Relaxed point defects in ErZnIn (P63mc)

Each is one defect in a periodic cell, named by the atoms that it adds and removes. Nearby atoms may have rearranged, and its site needn't be the most stable one. Unless it was free, the lattice is the bulk crystal's, which may come from another functional.

One Zn vacancy (Er16In16Zn15), relaxed in r2SCAN:
47
Lattice="0 -7.9432 -7.2243 -9.172 0 7.2243 -18.3439 15.8863 14.4486" pbc="T T T"
In -2.252 -6.598 -5.237
Er -2.298 -3.975 -3.613
Zn -4.574 -2.642 -2.246
In -4.607 -5.286 -1.612
Er -9.172 -7.798 0.024
Er -7.003 -4.045 0.02
Zn -6.895 -1.338 1.367
In -9.172 -2.703 1.977
In -11.472 1.327 1.976
In -6.872 1.327 1.976
Er -9.172 -0.008 3.576
Er -4.587 -0.008 3.597
Zn -11.467 1.329 4.949
Zn -6.877 1.329 4.949
Zn -13.77 5.301 4.978
Zn -9.172 5.296 4.959
In -9.172 2.646 5.481
In -16.045 -1.348 5.619
In -11.438 -1.311 5.615
In -13.737 2.658 5.612
Er -13.756 0.002 7.215
Er -11.341 3.898 7.245
Er -16.041 3.973 7.212
Er -9.172 7.934 7.217
Zn -18.344 2.648 8.581
Zn -13.733 2.639 8.594
Zn -16.049 6.639 8.59
Zn -11.449 6.605 8.592
In -18.344 5.312 9.182
In -13.742 5.291 9.193
In -16.092 9.289 9.212
Er -20.645 3.987 10.802
Er -16.043 3.987 10.802
Er -18.344 7.938 10.835
Er -13.757 7.936 10.821
Er -16.046 11.911 10.835
Zn -20.645 9.263 12.205
Zn -16.043 9.263 12.205
Zn -18.344 13.23 12.187
In -25.249 6.632 12.839
In -20.643 6.596 12.843
In -18.344 10.584 12.835
Er -22.932 7.945 14.439
Er -20.647 11.916 14.436
Zn -22.955 10.582 15.818
Zn -20.639 14.583 15.814
In -22.946 13.234 16.418
